Relaxed point defects in ScBi3O6 (Ia-3)

Each is one defect in a periodic cell, named by the atoms that it adds and removes. Nearby atoms may have rearranged, and its site needn't be the most stable one. Unless it was free, the lattice is the bulk crystal's, which may come from another functional.

One O vacancy (Bi24O47Sc8), relaxed in r2SCAN:
79
Lattice="0 0 -10.8008 0 10.8008 0 10.8008 10.8008 -10.8008" pbc="T T T"
Bi 10.626 18.886 -21.197
O 10.166 11.434 -20.771
O 9.26 17.428 -19.646
Bi 10.796 16.211 -18.866
Bi 10.769 10.943 -18.771
Sc 8.119 13.778 -18.37
O 9.147 19.586 -17.487
O 9.507 12.635 -17.366
O 9.273 15.46 -17.398
O 6.8 17.529 -17.393
O 6.718 14.639 -17.153
Bi 7.851 10.65 -16.438
Bi 10.775 13.802 -16.183
Bi 10.746 19.202 -16.237
Bi 7.777 16.135 -16.013
O 6.827 9.124 -15.227
O 4.772 6.293 -15.027
O 9.365 10.084 -15.007
O 6.845 12.077 -15.012
O 9.552 18.056 -14.989
O 9.223 14.221 -14.865
O 6.351 14.736 -14.406
O 3.883 12.164 -14.273
Sc 8.248 8.432 -13.96
Bi 5.346 10.863 -13.555
Sc 7.766 13.341 -13.637
Bi 10.748 10.85 -13.471
Bi 10.085 16.002 -13.389
Bi 5.569 5.642 -13.172
O 7.263 17.644 -13.242
Sc 2.921 8.395 -13.082
O 9.276 12.136 -12.689
O 8.915 9.388 -12.274
O 6.23 12.483 -12.297
O 8.517 14.854 -12.345
O 4.347 7.316 -12.066
O 3.636 14.26 -12.087
O 3.914 10.109 -12.024
O 1.396 12.135 -11.999
O 1.447 9.005 -11.79
O 10.115 16.743 -11.346
Bi 2.338 5.237 -11.076
Bi 10.641 13.447 -11.112
Bi 5.27 13.815 -10.888
Bi 8.24 10.779 -10.803
Bi 5.408 8.494 -10.641
Bi 2.443 10.544 -10.56
Bi 8.184 16.184 -10.543
O 1.396 3.709 -9.876
O 4.09 12.576 -9.689
O 3.841 4.682 -9.635
O 3.651 8.73 -9.579
O 1.378 6.663 -9.515
O 8.487 9.194 -9.475
O 6.265 7.061 -9.341
O 8.748 14.567 -9.314
O 1.005 9.265 -8.856
Sc 2.824 2.94 -8.581
Sc 2.463 7.887 -8.115
O 6.91 12.277 -8.102
Bi 5.229 5.281 -8.031
Sc 7.802 7.984 -8.035
Bi 5.188 11.077 -8
O 1.624 12.25 -7.925
O 6.384 9.378 -7.261
O 3.925 6.673 -7.236
O 3.841 14.511 -7.042
O 0.826 6.93 -6.798
O 3.083 9.184 -6.736
Bi 5.218 8.122 -5.776
Bi 2.89 10.823 -5.439
Bi 5.032 13.671 -5.096
Bi 2.738 5.804 -4.809
O 3.081 3.861 -4.11
O 0.833 1.617 -3.964
O 3.567 9.409 -3.939
O 2 6.787 -3.098
Sc 2.394 2.569 -2.654
O 0.879 3.912 -1.96
